Relaxed structures from a DFT study of an adlayer of atomic Br on Hf/N-terminated HfN(100)

They can include metastable forms and reference structures, such as a clean host or a free molecule. Learned potentials proposed many of the starting structures, and made any amorphous part.

A slab (11 Br, 40 Hf and 40 N atoms), relaxed in rev-vdW-DF2 with the first 40 atoms held:
91
Lattice="10.1277 0 0 0 10.1277 0 0 0 22.5" pbc="T T F"
N 0.01 0 6
Hf 5.074 0 6
N 3.048 1.013 6
Hf 8.112 1.013 6
Hf 1.023 2.026 6
N 6.087 2.026 6
Hf 4.061 3.038 6
N 9.125 3.038 6
N 2.035 4.051 6
Hf 7.099 4.051 6
Hf 0.01 5.064 6
N 5.074 5.064 6
Hf 3.048 6.077 6
N 8.112 6.077 6
N 1.023 7.089 6
Hf 6.087 7.089 6
N 4.061 8.102 6
Hf 9.125 8.102 6
Hf 2.035 9.115 6
N 7.099 9.115 6
Hf 0.01 0 8.265
N 5.074 0 8.265
Hf 3.048 1.013 8.265
N 8.112 1.013 8.265
N 1.023 2.026 8.265
Hf 6.087 2.026 8.265
N 4.061 3.038 8.265
Hf 9.125 3.038 8.265
Hf 2.035 4.051 8.265
N 7.099 4.051 8.265
N 0.01 5.064 8.265
Hf 5.074 5.064 8.265
N 3.048 6.077 8.265
Hf 8.112 6.077 8.265
Hf 1.023 7.089 8.265
N 6.087 7.089 8.265
Hf 4.061 8.102 8.265
N 9.125 8.102 8.265
N 2.035 9.115 8.265
Hf 7.099 9.115 8.265
Hf 5.055 0.032 10.526
N 3.049 1.006 10.533
Hf 8.122 1.024 10.507
Hf 7.1 4.051 10.536
N 1.022 7.097 10.533
Hf 6.077 7.078 10.506
Hf 9.144 8.07 10.527
Hf 2.035 9.115 10.531
Hf 1.064 2.026 10.553
N 6.099 2.027 10.624
Hf 4.057 3.017 10.566
Hf 0.014 5.085 10.567
Hf 3.006 6.075 10.553
N 8.099 6.075 10.624
N 4.053 8.106 10.588
N 7.099 9.115 10.589
N 0.017 10.124 10.588
N 9.141 3.043 10.666
N 2.035 4.051 10.667
N 5.057 5.059 10.666
N 5.093 0.018 12.669
N 8.145 0.968 12.666
N 4.067 2.943 12.686
N 7.099 4.051 12.702
N 0.003 5.158 12.687
N 6.053 7.135 12.665
N 9.107 8.084 12.67
N 2.035 9.116 12.711
N 1.086 1.951 12.753
N 2.984 6.151 12.754
Hf 4.024 8.117 12.837
Hf 0.047 10.113 12.838
Hf 7.099 9.115 12.922
Hf 6.157 2.018 13.025
Hf 8.04 6.085 13.025
Hf 9.165 3.055 13.104
Hf 2.036 4.05 13.052
Hf 5.031 5.05 13.104
Hf 3.136 0.979 13.571
Hf 0.935 7.123 13.576
Br 0.521 3.767 15.188
Br 3.553 4.336 15.189
Br 5.101 1.617 15.317
Br 7.959 2.425 15.305
Br 6.236 5.683 15.304
Br 9.094 6.476 15.318
Br 3.916 8.782 15.258
Br 0.147 9.433 15.258
Br 7.096 9.114 15.413
Br 2.228 1.342 16.06
Br 1.834 6.753 16.078

A slab (11 Br, 40 Hf and 40 N atoms), relaxed in rev-vdW-DF2 with the first 40 atoms held:
91
Lattice="10.1277 0 0 0 10.1277 0 0 0 22.5" pbc="T T F"
N 0.01 0 6
Hf 5.074 0 6
N 3.048 1.013 6
Hf 8.112 1.013 6
Hf 1.023 2.026 6
N 6.087 2.026 6
Hf 4.061 3.038 6
N 9.125 3.038 6
N 2.035 4.051 6
Hf 7.099 4.051 6
Hf 0.01 5.064 6
N 5.074 5.064 6
Hf 3.048 6.077 6
N 8.112 6.077 6
N 1.023 7.089 6
Hf 6.087 7.089 6
N 4.061 8.102 6
Hf 9.125 8.102 6
Hf 2.035 9.115 6
N 7.099 9.115 6
Hf 0.01 0 8.265
N 5.074 0 8.265
Hf 3.048 1.013 8.265
N 8.112 1.013 8.265
N 1.023 2.026 8.265
Hf 6.087 2.026 8.265
N 4.061 3.038 8.265
Hf 9.125 3.038 8.265
Hf 2.035 4.051 8.265
N 7.099 4.051 8.265
N 0.01 5.064 8.265
Hf 5.074 5.064 8.265
N 3.048 6.077 8.265
Hf 8.112 6.077 8.265
Hf 1.023 7.089 8.265
N 6.087 7.089 8.265
Hf 4.061 8.102 8.265
N 9.125 8.102 8.265
N 2.035 9.115 8.265
Hf 7.099 9.115 8.265
Hf 5.074 0 10.536
Hf 8.101 1.023 10.507
Hf 1.055 2.045 10.527
N 2.029 4.051 10.533
Hf 0.01 5.064 10.531
N 8.12 6.078 10.532
Hf 9.093 8.083 10.526
Hf 2.047 9.106 10.507
N 0.01 0 10.589
N 3.05 1 10.624
Hf 4.04 3.042 10.566
N 9.129 3.046 10.588
Hf 7.098 4.093 10.553
Hf 3.05 6.035 10.553
N 1.019 7.082 10.588
Hf 6.108 7.086 10.567
N 7.098 9.128 10.625
N 6.082 2.042 10.665
N 5.074 5.064 10.667
N 4.066 8.086 10.667
N 5.074 0.001 12.702
N 8.157 1.046 12.666
N 1.041 2.006 12.67
N 3.967 3.031 12.687
N 0.011 5.064 12.712
N 6.183 7.095 12.687
N 9.107 8.122 12.67
N 1.99 9.082 12.665
Hf 9.138 3.076 12.838
N 7.174 4.115 12.755
N 2.973 6.013 12.754
Hf 1.008 7.054 12.838
Hf 0.01 0.001 12.922
Hf 3.039 0.944 13.027
Hf 7.108 9.188 13.023
Hf 6.07 2.068 13.104
Hf 5.073 5.065 13.052
Hf 4.077 8.063 13.103
Hf 2 3.966 13.575
Hf 8.144 6.166 13.575
Br 5.356 3.553 15.188
Br 4.79 6.584 15.188
Br 6.702 0.869 15.308
Br 2.645 2.001 15.318
Br 9.811 3.177 15.257
Br 0.331 6.952 15.258
Br 7.501 8.137 15.317
Br 3.443 9.27 15.303
Br 0.011 0.001 15.413
Br 2.366 4.873 16.068
Br 7.778 5.263 16.067

A slab (11 Br, 40 Hf and 40 N atoms), relaxed in rev-vdW-DF2 with the first 40 atoms held:
91
Lattice="10.1277 0 0 0 10.1277 0 0 0 22.5" pbc="T T F"
N 0.01 0 6
Hf 5.074 0 6
N 3.048 1.013 6
Hf 8.112 1.013 6
Hf 1.023 2.026 6
N 6.087 2.026 6
Hf 4.061 3.038 6
N 9.125 3.038 6
N 2.035 4.051 6
Hf 7.099 4.051 6
Hf 0.01 5.064 6
N 5.074 5.064 6
Hf 3.048 6.077 6
N 8.112 6.077 6
N 1.023 7.089 6
Hf 6.087 7.089 6
N 4.061 8.102 6
Hf 9.125 8.102 6
Hf 2.035 9.115 6
N 7.099 9.115 6
Hf 0.01 0 8.265
N 5.074 0 8.265
Hf 3.048 1.013 8.265
N 8.112 1.013 8.265
N 1.023 2.026 8.265
Hf 6.087 2.026 8.265
N 4.061 3.038 8.265
Hf 9.125 3.038 8.265
Hf 2.035 4.051 8.265
N 7.099 4.051 8.265
N 0.01 5.064 8.265
Hf 5.074 5.064 8.265
N 3.048 6.077 8.265
Hf 8.112 6.077 8.265
Hf 1.023 7.089 8.265
N 6.087 7.089 8.265
Hf 4.061 8.102 8.265
N 9.125 8.102 8.265
N 2.035 9.115 8.265
Hf 7.099 9.115 8.265
Hf 8.107 0.998 10.516
Hf 1.024 2.011 10.509
Hf 4.053 3.014 10.518
Hf 7.102 4.05 10.5
Hf 0.027 5.08 10.51
Hf 3.056 6.111 10.534
Hf 6.075 7.112 10.527
Hf 9.127 8.113 10.535
N 0.008 0.004 10.641
N 3.042 1.004 10.65
N 6.083 2.021 10.596
N 9.128 3.043 10.586
N 2.045 4.058 10.598
N 5.073 5.056 10.603
N 4.056 8.106 10.627
Hf 2.039 9.113 10.57
N 7.098 9.114 10.63
Hf 5.059 10.103 10.554
N 8.118 6.077 10.657
N 1.026 7.094 10.66
N 1.015 2.089 12.646
N 8.096 1.054 12.673
N 4.062 3.002 12.708
N 7.115 4.043 12.668
N 0.05 5.048 12.677
N 3.092 6.072 12.706
N 6.078 7.059 12.669
N 9.112 8.111 12.668
N 2.019 9.119 12.737
N 5.09 10.109 12.703
Hf 6.084 2.012 12.925
Hf 9.136 3.062 12.934
Hf 2.056 4.054 12.915
Hf 5.092 5.072 12.922
Hf 8.118 6.072 12.983
Hf 10.059 0.011 13.095
Hf 0.987 7.075 13.132
Hf 7.085 9.085 13.145
Hf 2.941 0.999 13.153
Hf 4.057 8.142 13.31
Br 1.076 0.865 15.235
Br 9.384 6.548 15.245
Br 5.936 8.17 15.321
Br 8.563 9.675 15.268
Br 3.796 0.046 15.41
Br 6.2 1.906 15.402
Br 9.065 3.347 15.403
Br 2.409 3.912 15.398
Br 5.692 5.103 15.357
Br 2.426 7.321 15.357
Br 7.611 7.283 17.995

A slab (11 Br, 40 Hf and 40 N atoms), relaxed in rev-vdW-DF2 with the first 40 atoms held:
91
Lattice="10.1277 0 0 0 10.1277 0 0 0 22.5" pbc="T T F"
N 0.01 0 6
Hf 5.074 0 6
N 3.048 1.013 6
Hf 8.112 1.013 6
Hf 1.023 2.026 6
N 6.087 2.026 6
Hf 4.061 3.038 6
N 9.125 3.038 6
N 2.035 4.051 6
Hf 7.099 4.051 6
Hf 0.01 5.064 6
N 5.074 5.064 6
Hf 3.048 6.077 6
N 8.112 6.077 6
N 1.023 7.089 6
Hf 6.087 7.089 6
N 4.061 8.102 6
Hf 9.125 8.102 6
Hf 2.035 9.115 6
N 7.099 9.115 6
Hf 0.01 0 8.265
N 5.074 0 8.265
Hf 3.048 1.013 8.265
N 8.112 1.013 8.265
N 1.023 2.026 8.265
Hf 6.087 2.026 8.265
N 4.061 3.038 8.265
Hf 9.125 3.038 8.265
Hf 2.035 4.051 8.265
N 7.099 4.051 8.265
N 0.01 5.064 8.265
Hf 5.074 5.064 8.265
N 3.048 6.077 8.265
Hf 8.112 6.077 8.265
Hf 1.023 7.089 8.265
N 6.087 7.089 8.265
Hf 4.061 8.102 8.265
N 9.125 8.102 8.265
N 2.035 9.115 8.265
Hf 7.099 9.115 8.265
Hf 8.135 1.024 10.524
Hf 4.03 3.013 10.501
Hf 7.131 4.077 10.501
Hf 3.026 6.066 10.524
Hf 6.098 7.104 10.52
Hf 5.062 10.113 10.52
N 3.045 0.998 10.618
Hf 1.028 2.022 10.566
N 6.086 2.031 10.569
Hf 0.005 5.067 10.566
N 5.075 5.059 10.569
N 8.115 6.092 10.618
N 4.059 8.089 10.644
Hf 9.12 8.102 10.556
Hf 2.04 9.115 10.556
N 7.102 9.128 10.644
N 0.017 0.001 10.659
N 9.136 3.052 10.657
N 2.025 4.037 10.656
N 1.016 7.089 10.659
N 4.079 3.019 12.647
N 7.082 4.071 12.647
N 5.111 0.021 12.656
N 8.11 1.103 12.657
N 1.047 2.005 12.721
N 10.114 5.084 12.722
N 3.051 5.986 12.657
N 6.05 7.068 12.656
N 9.078 8.155 12.696
N 2.082 9.062 12.696
Hf 6.093 2.038 12.838
Hf 5.068 5.051 12.838
Hf 10.105 0.042 13.092
Hf 1.056 7.047 13.092
Hf 4.054 8.065 13.119
Hf 7.106 9.152 13.119
Hf 9.072 3.181 13.15
Hf 2.088 3.908 13.152
Hf 3.075 0.909 13.281
Hf 8.085 6.18 13.281
Br 2.627 7.104 15.248
Br 8.534 10.113 15.248
Br 1.334 0.109 15.31
Br 6.291 2.018 15.339
Br 3.218 2.517 15.345
Br 0.517 3.545 15.335
Br 7.944 4.573 15.345
Br 4.871 5.071 15.339
Br 9.827 6.981 15.31
Br 6.805 7.622 15.324
Br 4.356 9.595 15.324

A slab (40 Hf and 40 N atoms), relaxed in rev-vdW-DF2 with the first 40 atoms held:
80
Lattice="10.1277 0 0 0 10.1277 0 0 0 22.5" pbc="T T F"
N 0.01 0 6
Hf 5.074 0 6
N 3.048 1.013 6
Hf 8.112 1.013 6
Hf 1.023 2.026 6
N 6.087 2.026 6
Hf 4.061 3.038 6
N 9.125 3.038 6
N 2.035 4.051 6
Hf 7.099 4.051 6
Hf 0.01 5.064 6
N 5.074 5.064 6
Hf 3.048 6.077 6
N 8.112 6.077 6
N 1.023 7.089 6
Hf 6.087 7.089 6
N 4.061 8.102 6
Hf 9.125 8.102 6
Hf 2.035 9.115 6
N 7.099 9.115 6
Hf 0.01 0 8.265
N 5.074 0 8.265
Hf 3.048 1.013 8.265
N 8.112 1.013 8.265
N 1.023 2.026 8.265
Hf 6.087 2.026 8.265
N 4.061 3.038 8.265
Hf 9.125 3.038 8.265
Hf 2.035 4.051 8.265
N 7.099 4.051 8.265
N 0.01 5.064 8.265
Hf 5.074 5.064 8.265
N 3.048 6.077 8.265
Hf 8.112 6.077 8.265
Hf 1.023 7.089 8.265
N 6.087 7.089 8.265
Hf 4.061 8.102 8.265
N 9.125 8.102 8.265
N 2.035 9.115 8.265
Hf 7.099 9.115 8.265
Hf 5.074 0.001 10.531
Hf 8.111 1.013 10.531
Hf 1.023 2.026 10.531
Hf 4.061 3.038 10.531
Hf 7.099 4.05 10.531
Hf 0.01 5.064 10.531
Hf 3.048 6.077 10.531
Hf 6.087 7.089 10.531
Hf 9.125 8.102 10.531
Hf 2.035 9.115 10.531
N 0.009 0 10.554
N 3.048 1.013 10.554
N 6.087 2.026 10.555
N 9.125 3.038 10.554
N 2.036 4.051 10.554
N 5.074 5.064 10.554
N 8.112 6.076 10.554
N 1.023 7.089 10.553
N 4.061 8.102 10.553
N 7.099 9.115 10.554
Hf 0.009 0 12.712
Hf 3.048 1.012 12.712
Hf 6.086 2.026 12.713
Hf 9.125 3.038 12.712
Hf 2.036 4.051 12.712
Hf 5.074 5.064 12.712
Hf 8.112 6.076 12.712
Hf 1.023 7.089 12.712
Hf 4.061 8.103 12.712
Hf 7.099 9.115 12.712
N 5.074 0.001 12.851
N 8.111 1.013 12.851
N 1.022 2.025 12.851
N 4.061 3.038 12.851
N 7.099 4.051 12.851
N 0.01 5.063 12.852
N 3.049 6.077 12.852
N 6.086 7.089 12.851
N 9.125 8.102 12.852
N 2.035 9.115 12.852
